Relaxed point defects in Ca4Zr3O10 (Pbca)

Each is one defect in a periodic cell, named by the atoms that it adds and removes. Nearby atoms may have rearranged, and its site needn't be the most stable one. Unless it was free, the lattice is the bulk crystal's, which may come from another functional.

Zr in place of one O atom (Ca64O159Zr49, charge +1, atomic moments summing to 0.7 μB), loosely relaxed in r2SCAN:
272
Lattice="0 11.5823 0 -11.2293 5.7911 0 0 0 27.8279" pbc="T T T"
O -1.12 1.749 0.44
O -1.684 4.647 0.412
O -6.717 7.548 0.405
O -7.301 10.446 0.392
O -6.733 13.331 0.445
O -7.285 4.641 0.456
O -1.111 7.539 0.452
O -1.669 10.434 0.468
O -3.428 2.699 1.923
Ca -0.038 3.212 1.92
Ca -2.727 6.134 1.911
Ca -5.64 9.012 1.895
Ca -0.061 9.034 1.946
Ca -8.361 11.911 1.902
Ca -5.697 3.24 1.952
O -10.638 5.598 2.017
O -4.989 5.602 1.969
Ca -8.358 6.127 1.95
O -8.997 8.48 1.955
O -3.344 8.505 2.029
O -10.635 11.378 1.959
O -4.998 11.356 1.954
Ca -2.733 11.916 1.956
O -9.028 14.278 1.984
O -1.703 4.698 3.533
O -6.652 7.621 3.515
O -7.316 10.501 3.473
O -6.731 13.382 3.545
O -1.096 1.819 3.569
O -7.319 4.709 3.566
O -1.046 7.629 3.608
O -1.71 10.553 3.634
Zr -2.851 2.959 3.91
Zr -5.644 11.608 3.946
Zr -5.598 5.843 3.978
Zr -11.184 5.85 4.024
Zr -8.381 8.721 3.972
Zr -2.765 8.733 4.028
Zr -11.214 11.595 3.954
Zr -8.424 14.503 3.989
O -3.97 12.836 4.281
O -4.516 4.123 4.38
O -9.476 6.998 4.379
O -10.06 9.925 4.358
O -9.547 12.801 4.449
O -3.884 7.045 4.502
O -4.429 9.955 4.461
O -10.115 15.702 4.49
Ca -0.157 2.787 5.645
Ca -2.875 11.45 5.625
Ca -5.571 8.394 5.749
Ca -2.808 5.437 5.849
Ca -8.345 5.463 5.754
Ca -8.353 11.31 5.807
Ca -11.182 14.04 5.766
Ca -5.632 14.191 5.808
O -2.388 3.116 5.925
O -7.732 9.061 5.888
O -0.558 5.959 5.964
O -6.136 6.087 5.952
O -6.093 11.87 5.964
O -7.863 14.733 5.978
O -0.445 0.467 6.105
O -2.139 9.099 6.078
Ca -1.052 10.488 7.617
O -5.02 3.14 7.926
O -3.407 6.049 7.949
O -8.645 6.164 7.851
O -3.219 11.653 7.899
O -8.952 11.85 7.917
O -10.769 14.607 7.943
Ca -7.988 8.425 7.998
O -5.217 8.868 7.953
Ca -2.799 2.508 8.075
Ca -5.646 5.477 8.104
Zr -10.583 6.89 8.142
Ca -3.007 8.268 8.145
Ca -5.514 11.237 8.1
Ca -11.175 11.358 8.12
Ca -8.487 14.164 8.097
O -1.072 1.018 9.429
O -7.288 4.045 9.444
O -1.717 4.076 9.385
O -6.704 12.736 9.456
O -6.691 6.943 9.638
O -1.105 6.904 9.573
O -1.797 9.712 9.609
O -7.282 9.864 9.579
Zr -2.812 5.749 9.935
Zr -8.389 11.579 9.91
Zr -5.619 14.464 9.891
Zr -0.074 3.006 10.033
Zr -8.423 5.746 9.955
Zr -5.608 8.67 10.03
Zr -2.803 11.574 10.02
Zr -11.226 14.457 9.985
O -9.63 7.437 10.304
O -10.137 10.456 10.288
O -3.872 13.328 10.32
O -4.521 4.63 10.389
O -3.891 7.548 10.369
O -4.523 10.453 10.378
O -9.525 13.294 10.373
O -10.026 16.069 10.505
O -2.208 5.496 11.945
Ca -11.116 6.049 11.927
Ca -8.5 8.944 11.92
O -7.848 11.329 11.939
Ca -11.164 11.877 11.939
O -6.199 14.215 11.925
O -0.683 2.532 11.977
Ca -2.942 3.176 12.005
O -7.825 5.528 11.972
Ca -5.571 6.056 11.96
O -6.235 8.444 11.989
O -0.601 8.404 11.98
Ca -2.845 8.951 11.968
O -2.18 11.311 11.965
Ca -5.58 11.86 11.999
Ca -8.498 14.741 11.973
O -9.557 7.486 13.447
O -10.118 10.359 13.425
O -4.5 4.588 13.487
O -3.936 7.487 13.477
O -4.496 10.387 13.491
O -9.554 13.279 13.501
O -3.95 13.265 13.483
O -10.131 16.191 13.537
Zr -0.018 2.85 13.941
Zr -2.812 5.768 13.943
Zr -8.448 11.538 13.936
Zr -5.635 14.453 13.939
Zr -8.431 5.771 13.95
Zr -5.61 8.66 13.97
Zr -0.001 8.662 13.964
Zr -2.812 11.552 13.969
O -7.32 4.028 14.392
O -1.699 4.032 14.394
O -6.739 6.936 14.415
O -1.132 6.93 14.41
O -7.305 9.832 14.406
O -1.704 9.819 14.407
O -6.748 12.713 14.367
O -1.145 1.145 14.451
Ca -2.746 2.577 15.931
O -5.023 3.109 15.926
Ca -5.69 5.47 15.933
Ca -0.09 5.469 15.936
O -9.035 6.032 15.941
O -3.421 6.01 15.932
Ca -8.354 8.375 15.935
Ca -2.734 8.362 15.941
O -10.625 8.91 15.925
O -5.001 8.917 15.946
Ca -5.704 11.27 15.919
Ca -0.067 11.262 15.934
O -9.043 11.79 15.928
O -3.432 11.801 15.942
Ca -8.359 14.147 15.923
O -10.626 14.692 15.95
O -1.105 1.124 17.509
O -7.332 4.02 17.494
O -1.711 4.022 17.496
O -6.715 6.918 17.507
O -1.109 6.918 17.504
O -7.324 9.813 17.503
O -1.714 9.81 17.507
O -6.728 12.711 17.489
Zr 0 2.895 17.942
Zr -8.427 5.794 17.948
Zr -2.817 5.791 17.948
Zr -8.433 11.582 17.946
Zr -5.621 14.478 17.942
Zr -5.614 8.692 17.956
Zr -0.002 8.69 17.957
Zr -2.814 11.582 17.952
O -4.509 4.606 18.371
O -9.541 7.503 18.385
O -3.927 7.501 18.385
O -10.119 10.396 18.379
O -4.498 10.394 18.403
O -9.545 13.289 18.386
O -3.932 13.292 18.377
O -10.118 16.19 18.386
Ca -0.035 0.337 19.743
Ca -2.775 3.221 19.734
Ca -5.653 6.122 19.738
Ca -0.041 6.119 19.737
Ca -8.393 9.017 19.741
Ca -2.777 9.019 19.744
Ca -5.652 11.916 19.741
Ca -8.392 14.809 19.738
O -0.569 2.635 19.91
O -7.855 5.522 19.914
O -2.246 5.519 19.911
O -6.189 8.418 19.918
O -0.575 8.415 19.921
O -7.856 11.316 19.91
O -2.237 11.318 19.917
O -6.189 14.211 19.91
O -3.373 2.65 21.827
O -10.665 5.542 21.84
O -5.044 5.551 21.833
O -8.996 8.436 21.831
O -3.371 8.447 21.844
O -10.658 11.346 21.832
O -5.045 11.335 21.832
O -8.985 14.24 21.838
Ca -5.58 3.248 21.992
Ca -8.453 6.137 21.995
Ca -2.837 6.142 21.992
Ca -11.199 9.041 21.992
Ca -5.581 9.036 21.994
Ca -8.451 11.936 21.992
Ca -2.838 11.93 21.998
Ca -11.196 14.826 21.996
O -1.108 1.745 23.374
O -7.307 4.644 23.382
O -1.688 4.643 23.361
O -6.728 7.534 23.366
O -1.11 7.541 23.376
O -7.306 10.432 23.365
O -1.698 10.437 23.395
O -6.723 13.332 23.377
Zr -2.802 2.932 23.784
Zr -11.226 5.823 23.797
Zr -5.611 5.826 23.793
Zr -8.419 8.72 23.787
Zr -2.805 8.716 23.801
Zr -11.225 11.617 23.791
Zr -5.612 11.614 23.791
Zr -8.418 14.511 23.797
O -4.509 4.056 24.24
O -10.127 9.85 24.245
O -3.904 12.744 24.236
O -9.524 6.954 24.254
O -3.906 6.955 24.261
O -4.509 9.849 24.261
O -9.518 12.745 24.252
O -10.123 15.64 24.256
O -2.187 3.161 25.798
Ca -8.481 5.521 25.805
Ca -2.873 5.515 25.816
O -6.206 6.056 25.816
O -0.604 6.068 25.811
Ca -11.151 8.407 25.798
Ca -5.549 8.413 25.82
O -7.819 8.943 25.803
O -2.194 8.954 25.832
Ca -8.477 11.302 25.811
Ca -2.868 11.307 25.787
O -6.212 11.848 25.809
O -0.595 11.842 25.83
Ca -11.151 14.208 25.811
Ca -5.546 14.204 25.794
O -7.819 14.748 25.824
O -4.494 4.083 27.33
O -3.912 12.762 27.327
O -9.523 6.961 27.372
O -3.895 6.972 27.399
O -10.12 9.861 27.358
O -4.5 9.853 27.383
O -9.521 12.761 27.365
O -10.118 15.658 27.385
Zr -2.803 2.917 27.771
Zr -11.225 5.822 27.808
Zr -5.605 5.812 27.797
Zr 0 5.813 27.781
Zr -8.41 8.711 27.791
Zr -2.785 8.721 27.806
Zr -5.605 11.615 27.791
Zr -8.416 14.507 27.803

Zr in place of one O atom (Ca64O159Zr49, charge +5, atomic moments summing to 0.4 μB), loosely relaxed in r2SCAN:
272
Lattice="0 11.5823 0 -11.2293 5.7911 0 0 0 27.8279" pbc="T T T"
O -7.304 10.388 0.446
O -1.139 1.672 0.514
O -7.274 4.59 0.456
O -1.67 4.583 0.452
O -6.755 7.484 0.455
O -1.15 7.472 0.456
O -1.654 10.372 0.529
O -6.753 13.284 0.459
Ca -5.681 3.196 1.913
Ca -0.072 3.195 1.923
Ca -8.292 6.096 1.891
Ca -2.75 6.09 1.891
Ca -0.06 8.925 1.871
Ca -5.665 8.975 1.888
Ca -8.384 11.9 1.895
Ca -2.774 11.882 1.933
O -3.392 2.682 1.984
O -10.591 5.532 2.014
O -5.024 5.567 2.015
O -9.042 8.42 1.989
O -3.38 8.48 2.034
O -5.032 11.335 1.984
O -10.641 11.352 1.973
O -9.031 14.272 1.995
O -7.379 10.493 3.546
O -7.349 4.719 3.602
O -1.729 4.694 3.552
O -6.689 7.617 3.568
O -1.08 7.609 3.607
O -6.746 13.39 3.557
O -1.109 1.746 3.708
O -1.718 10.558 3.753
Zr -11.135 5.789 3.875
Zr -11.221 11.567 3.938
Zr -5.692 11.603 3.933
Zr -2.854 2.961 3.957
Zr -5.607 5.823 4.011
Zr -8.426 8.699 3.96
Zr -2.818 8.695 3.999
Zr -8.433 14.502 3.976
O -4.053 12.893 4.335
O -10.112 9.89 4.386
O -9.563 12.796 4.431
O -4.478 4.152 4.519
O -9.588 7.022 4.498
O -3.934 7.044 4.524
O -4.451 9.974 4.47
O -10.133 15.715 4.551
Ca -2.976 11.488 5.546
Ca -0.061 2.643 5.646
Ca -5.652 8.426 5.728
Ca -11.189 14 5.692
Ca -8.386 5.468 5.757
Ca -2.76 5.451 5.822
Ca -8.39 11.297 5.786
Ca -5.674 14.169 5.794
O -2.25 3.094 5.972
O -0.526 5.957 5.98
O -6.205 6.125 5.989
O -7.883 9.014 5.958
O -6.14 11.844 5.975
O -7.881 14.739 5.983
O -2.249 8.927 6.072
O -0.256 0.446 6.576
Ca -1.308 10.275 7.429
O -5.03 3.132 7.922
O -8.743 6.185 7.896
O -3.217 11.677 7.862
O -8.985 11.811 7.936
O -10.8 14.65 7.871
Ca -5.578 5.444 8.034
O -3.369 5.991 7.954
O -5.287 8.878 7.969
Ca -2.826 2.551 8.058
Ca -3.105 8.189 8.135
Ca -7.977 8.39 8.062
Ca -5.539 11.256 8.058
Ca -11.225 11.508 8.132
Ca -8.493 14.158 8.056
Zr -10.651 6.372 8.416
O -1.554 4.138 9.245
O -1.095 1.275 9.414
O -7.291 4.085 9.401
O -6.714 12.763 9.422
O -1.818 9.783 9.522
O -6.667 6.953 9.573
O -1.139 7.03 9.565
O -7.331 9.867 9.65
Zr -2.794 5.753 9.947
Zr -0.014 8.731 9.918
Zr -8.378 11.633 9.914
Zr -5.593 14.455 9.884
Zr -8.209 5.746 10.027
Zr -2.83 11.581 9.978
O -10.246 16.53 10.005
O -9.624 7.587 10.058
Zr -5.592 8.726 10.053
Zr -0.084 3.081 10.165
O -3.891 7.549 10.347
O -10.175 10.524 10.309
O -4.541 10.51 10.343
O -3.845 13.366 10.27
O -9.484 13.464 10.302
O -4.481 4.632 10.373
O -0.7 2.637 11.947
O -7.788 5.475 11.932
O -2.155 5.465 11.9
O -0.518 8.549 11.91
O -2.186 11.345 11.898
O -7.868 11.428 11.926
O -6.142 14.228 11.903
Ca -5.486 6.069 12.029
O -6.23 8.413 11.96
Ca -8.438 9.043 11.988
Ca -2.8 8.957 12.001
Ca -11.146 11.964 12.026
Ca -2.999 3.178 12.052
Ca -11.168 6.06 12.052
Ca -5.583 11.878 12.052
Ca -8.399 14.645 12.114
O -9.562 7.458 13.328
O -3.928 7.452 13.42
O -10.088 10.345 13.393
O -4.453 10.352 13.427
O -10.052 16.156 13.41
O -4.45 4.564 13.468
O -9.571 13.249 13.493
O -3.958 13.239 13.464
Zr -2.774 5.767 13.949
Zr -8.425 5.786 13.98
Zr -11.195 8.667 13.998
Zr -5.577 8.659 13.963
Zr -8.435 11.545 13.973
Zr -2.806 11.559 13.958
Zr -11.2 14.494 13.97
Zr -5.613 14.46 13.972
O -1.059 1.097 14.314
O -7.345 3.99 14.317
O -6.693 6.89 14.345
O -1.068 6.914 14.284
O -7.321 9.788 14.309
O -1.708 9.8 14.334
O -6.716 12.693 14.332
O -1.676 4.008 14.376
O -5.013 3.136 15.907
O -3.368 6.038 15.892
O -9.032 6.06 15.895
O -10.587 8.922 15.904
O -5.005 8.927 15.907
O -9.028 11.804 15.916
O -3.387 11.818 15.901
O -10.614 14.749 15.911
Ca -2.744 2.609 15.98
Ca -5.643 5.508 15.973
Ca -0.074 5.504 15.961
Ca -8.307 8.404 15.988
Ca -2.728 8.401 15.969
Ca -5.668 11.297 15.97
Ca -0.072 11.299 15.99
Ca -8.355 14.171 15.969
O -1.11 1.188 17.471
O -7.307 4.076 17.46
O -1.673 4.078 17.472
O -6.723 6.974 17.465
O -1.102 6.976 17.46
O -7.288 9.871 17.475
O -1.683 9.87 17.474
O -6.726 12.763 17.468
Zr -5.616 2.93 17.951
Zr -8.411 5.822 17.956
Zr -2.793 5.826 17.951
Zr -11.218 8.719 17.966
Zr -5.601 8.72 17.962
Zr -8.414 11.613 17.961
Zr -2.799 11.617 17.958
Zr -11.221 14.513 17.957
O -4.507 4.666 18.308
O -9.515 7.551 18.339
O -3.895 7.556 18.324
O -10.113 10.442 18.348
O -4.504 10.452 18.334
O -9.516 13.345 18.33
O -3.904 13.35 18.32
O -10.119 16.244 18.336
Ca -0.023 0.348 19.761
Ca -2.773 3.243 19.755
Ca -5.634 6.136 19.756
Ca -0.025 6.139 19.756
Ca -8.382 9.033 19.763
Ca -2.77 9.037 19.761
Ca -5.639 11.935 19.758
Ca -8.388 14.826 19.759
O -0.556 2.654 19.901
O -7.851 5.551 19.896
O -2.244 5.554 19.897
O -6.162 8.442 19.902
O -0.555 8.447 19.899
O -7.852 11.344 19.904
O -2.241 11.346 19.901
O -6.166 14.248 19.899
O -3.367 2.642 21.833
O -10.658 5.532 21.838
O -5.043 5.538 21.837
O -8.984 8.424 21.835
O -3.364 8.435 21.842
O -10.661 11.332 21.832
O -5.047 11.324 21.834
O -8.982 14.23 21.837
Ca -5.576 3.236 22.018
Ca -8.447 6.129 22.014
Ca -2.835 6.133 22.014
Ca -11.191 9.027 22.014
Ca -5.575 9.024 22.018
Ca -8.452 11.927 22.015
Ca -2.84 11.923 22.015
Ca -11.193 14.813 22.015
O -1.108 1.73 23.387
O -7.304 4.632 23.396
O -1.688 4.626 23.381
O -6.724 7.522 23.392
O -1.109 7.527 23.393
O -7.305 10.416 23.384
O -1.693 10.42 23.389
O -6.729 13.316 23.386
Zr -2.8 2.916 23.799
Zr -11.227 5.807 23.795
Zr -5.607 5.811 23.805
Zr -8.416 8.705 23.8
Zr -2.803 8.706 23.808
Zr -11.227 11.602 23.798
Zr -5.617 11.604 23.798
Zr -8.419 14.5 23.805
O -4.503 4.046 24.262
O -9.532 6.944 24.264
O -3.905 6.945 24.268
O -10.12 9.84 24.25
O -4.505 9.841 24.267
O -9.525 12.735 24.262
O -3.915 12.738 24.25
O -10.125 15.63 24.263
O -2.196 3.124 25.829
Ca -8.469 5.508 25.804
Ca -2.876 5.491 25.816
O -6.193 6.03 25.837
O -0.605 6.029 25.821
Ca -11.151 8.393 25.785
Ca -5.558 8.395 25.812
O -7.833 8.915 25.831
O -2.201 8.944 25.846
Ca -8.484 11.286 25.811
Ca -2.899 11.291 25.788
O -6.211 11.821 25.827
O -0.619 11.822 25.838
Ca -11.159 14.175 25.802
Ca -5.551 14.187 25.81
O -7.827 14.724 25.833
O -4.502 4.027 27.398
O -9.534 6.912 27.396
O -3.895 6.927 27.43
O -10.139 9.809 27.387
O -4.519 9.811 27.41
O -9.527 12.718 27.403
O -3.907 12.707 27.399
O -10.147 15.605 27.408
Zr -2.796 2.875 27.791
Zr -5.602 5.781 27.805
Zr -0.01 5.77 27.779
Zr -8.429 8.679 27.801
Zr -2.798 8.691 27.802
Zr -5.628 11.576 27.797
Zr -0.019 11.571 27.766
Zr -8.419 14.477 27.797

Zr in place of one Ca atom (Ca63O160Zr49, charge +2), loosely relaxed in r2SCAN:
272
Lattice="0 11.5823 0 -11.2293 5.7911 0 0 0 27.8279" pbc="T T T"
Zr -5.629 5.804 0
Zr 0.001 5.793 0.01
Zr -8.433 8.702 0.015
Zr -2.8 8.699 0.005
Zr -5.598 11.599 0.003
Zr -8.425 14.487 0.006
O -1.098 1.774 0.412
O -7.33 4.66 0.412
O -1.71 4.661 0.412
O -6.722 7.563 0.415
O -1.091 7.552 0.407
O -1.698 10.45 0.417
O -7.323 10.46 0.401
O -6.721 13.341 0.422
O -3.398 2.666 1.969
Ca -5.676 3.193 2.006
Ca -0.08 3.19 2.017
O -10.64 5.57 1.976
O -5.029 5.553 1.974
Ca -8.363 6.091 2.007
Ca -2.753 6.085 2.003
O -3.394 8.448 1.983
O -9.026 8.461 1.976
Ca -5.669 8.987 2.001
Ca -0.065 8.996 2.001
O -10.629 11.337 1.969
O -5.013 11.35 1.982
Ca -8.347 11.883 2.01
Ca -2.735 11.885 2.003
O -9.024 14.237 1.98
O -1.699 4.641 3.547
O -6.721 7.541 3.545
O -1.098 7.54 3.549
O -7.314 10.434 3.549
O -1.109 1.747 3.556
O -7.321 4.644 3.55
O -1.702 10.435 3.552
O -6.72 13.329 3.55
Zr -2.811 2.884 4.014
Zr -5.619 5.78 4.013
Zr 0 5.78 4.015
Zr -8.419 8.675 4.019
Zr -2.803 8.672 4.016
Zr -5.612 11.568 4.018
Zr -0.001 11.57 4.016
Zr -8.422 14.464 4.014
O -4.513 4.053 4.413
O -3.914 6.948 4.416
O -9.526 6.951 4.416
O -10.123 9.846 4.422
O -4.506 9.844 4.421
O -9.526 12.739 4.419
O -3.913 12.743 4.421
O -10.125 15.637 4.415
Ca -0.037 2.566 5.83
Ca -8.391 5.459 5.83
Ca -2.777 5.46 5.829
Ca -5.645 8.356 5.831
Ca -0.032 8.357 5.828
Ca -8.387 11.253 5.83
Ca -2.773 11.25 5.83
Ca -5.651 14.148 5.828
O -2.254 3.152 5.979
O -6.172 6.045 5.979
O -0.557 6.043 5.977
O -7.864 8.941 5.981
O -2.25 8.938 5.982
O -6.169 11.836 5.982
O -0.554 11.837 5.982
O -7.87 14.73 5.98
O -5.058 3.16 7.925
O -8.98 6.059 7.927
O -3.365 6.052 7.928
O -10.672 8.949 7.931
O -5.052 8.951 7.928
O -8.984 11.842 7.927
O -3.363 11.846 7.929
O -10.671 14.742 7.924
Ca -2.846 2.571 8.1
Ca -5.578 5.465 8.1
Ca -8.456 8.363 8.101
Ca -2.841 8.36 8.101
Ca -11.195 11.257 8.099
Ca -5.577 11.257 8.102
Ca -8.46 14.151 8.101
Ca -11.192 17.048 8.102
O -1.111 1.178 9.482
O -7.309 4.076 9.474
O -1.694 4.072 9.475
O -6.726 6.971 9.477
O -1.113 6.969 9.473
O -7.305 9.865 9.474
O -1.693 9.867 9.476
O -6.731 12.761 9.471
Zr -0.002 2.892 9.904
Zr -8.419 5.788 9.904
Zr -2.805 5.787 9.906
Zr -5.613 8.682 9.905
Zr -0.002 8.68 9.903
Zr -8.421 11.576 9.904
Zr -2.805 11.578 9.907
Zr -5.62 14.471 9.903
O -4.516 4.66 10.349
O -9.519 13.349 10.348
O -3.908 13.349 10.347
O -10.129 16.244 10.343
O -9.522 7.559 10.356
O -3.9 7.559 10.352
O -10.134 10.452 10.354
O -4.514 10.453 10.356
O -0.607 2.663 11.939
Ca -2.889 3.201 11.92
O -7.829 5.567 11.929
O -2.205 5.551 11.928
Ca -11.157 6.091 11.916
Ca -5.552 6.093 11.927
O -6.207 8.456 11.927
O -0.6 8.459 11.921
Ca -8.482 8.989 11.933
Ca -2.872 8.997 11.932
O -7.826 11.349 11.924
O -2.205 11.36 11.932
Ca -11.161 11.891 11.933
Ca -5.547 11.886 11.936
O -6.214 14.248 11.925
Ca -8.49 14.785 11.927
O -4.501 4.642 13.47
O -9.536 7.549 13.486
O -3.915 7.542 13.482
O -10.126 10.435 13.495
O -4.499 10.443 13.495
O -9.537 13.33 13.471
O -3.917 13.335 13.482
O -10.118 16.227 13.465
Zr -5.617 2.908 13.918
Zr -0.011 2.904 13.907
Zr -8.431 5.8 13.921
Zr -2.809 5.799 13.915
Zr -5.61 8.697 13.916
Zr -0.001 8.704 13.912
Zr -8.421 11.594 13.914
Zr -2.799 11.601 13.923
O -1.12 1.193 14.419
O -7.3 4.086 14.385
O -1.672 4.089 14.414
O -6.747 6.982 14.386
O -1.129 6.982 14.371
O -7.294 9.873 14.369
O -1.684 9.875 14.381
O -6.738 12.767 14.375
Ca -2.755 2.617 15.903
O -5.022 3.141 15.924
Ca -5.69 5.503 15.89
Ca -0.064 5.527 15.859
O -3.409 6.025 15.922
O -9.044 6.052 15.929
Ca -8.322 8.392 15.858
Ca -2.748 8.401 15.879
O -5.026 8.933 15.928
Ca -5.668 11.298 15.873
Ca -0.085 11.285 15.922
O -9.024 11.825 15.916
O -3.386 11.838 15.937
Ca -8.359 14.187 15.884
O -10.63 14.723 15.915
O -10.621 8.927 15.958
O -7.343 4.025 17.497
O -6.731 6.925 17.492
O -1.095 6.909 17.49
O -7.35 9.8 17.502
O -1.718 9.818 17.487
O -6.705 12.702 17.489
O -1.086 1.157 17.603
O -1.711 3.997 17.557
Zr -5.622 2.908 17.935
Zr -8.433 5.798 17.932
Zr -2.82 5.807 17.929
Zr -11.193 8.714 17.883
Zr -5.625 8.7 17.938
Zr -0.002 8.695 17.923
Zr -8.419 11.597 17.919
Zr -2.82 11.591 17.952
O -4.493 4.6 18.386
O -3.947 7.494 18.386
O -10.103 10.388 18.399
O -4.494 10.392 18.4
O -9.546 13.292 18.364
O -3.937 13.293 18.401
O -10.126 16.194 18.377
O -9.589 7.491 18.46
Ca -0.016 0.338 19.748
Ca -2.775 3.239 19.739
Ca -5.661 6.117 19.73
Ca -0.04 6.109 19.714
Ca -8.407 9.037 19.734
Ca -2.765 9.006 19.72
Ca -5.657 11.919 19.733
Ca -8.41 14.803 19.739
O -7.868 5.523 19.908
O -2.245 5.543 19.904
O -6.22 8.418 19.913
O -0.562 8.402 19.899
O -7.864 11.322 19.904
O -2.216 11.311 19.913
O -6.206 14.213 19.903
O -0.493 2.771 20.173
O -3.389 2.6 21.83
O -10.65 5.502 21.847
O -5.045 5.523 21.832
O -3.353 8.439 21.836
O -10.647 11.078 21.799
O -5.055 11.312 21.836
O -9.023 14.17 21.846
O -9.245 8.431 21.853
Ca -5.592 3.219 21.983
Ca -8.453 6.1 21.997
Ca -2.843 6.124 21.982
Ca -5.561 9.013 21.98
Zr -11.163 9.068 22.04
Ca -8.447 11.892 21.995
Ca -2.852 11.882 21.979
Ca -11.218 14.821 21.977
O -0.966 1.823 23.23
O -1.559 4.485 23.158
O -1.122 7.444 23.298
O -6.796 7.473 23.255
O -7.302 10.353 23.325
O -7.294 4.576 23.355
O -1.685 10.413 23.391
O -6.733 13.276 23.368
Zr -2.826 2.886 23.79
Zr -5.617 5.806 23.787
Zr -2.81 8.694 23.807
Zr -5.609 11.573 23.798
Zr -8.421 14.475 23.798
Zr -11.196 17.355 23.814
Zr -0.011 5.82 23.865
Zr -8.394 8.666 23.87
O -10.214 9.713 24.139
O -4.477 4.035 24.229
O -3.903 6.913 24.243
O -9.508 12.639 24.219
O -3.844 12.678 24.213
O -9.475 6.88 24.258
O -4.522 9.792 24.252
O -10.146 15.586 24.261
O -2.198 3.154 25.781
O -6.213 6.048 25.8
O -0.631 5.999 25.786
O -7.823 8.944 25.799
O -2.201 8.907 25.816
O -6.185 11.824 25.811
O -0.612 11.86 25.797
Ca -5.56 14.188 25.85
O -7.835 14.686 25.814
Ca -8.478 5.476 25.879
Ca -2.931 5.499 25.907
Ca -11.171 8.39 25.878
Ca -5.521 8.398 25.901
Ca -8.439 11.327 25.911
Ca -2.869 11.269 25.856
Ca -11.165 14.201 25.908
O -4.485 4.098 27.332
O -9.549 6.992 27.347
O -10.088 9.896 27.315
O -9.573 12.787 27.332
O -3.929 12.78 27.337
O -3.95 6.993 27.365
O -4.478 9.881 27.365
O -10.099 15.682 27.355
Zr 0.001 0.021 27.823
Zr -2.808 2.904 27.813
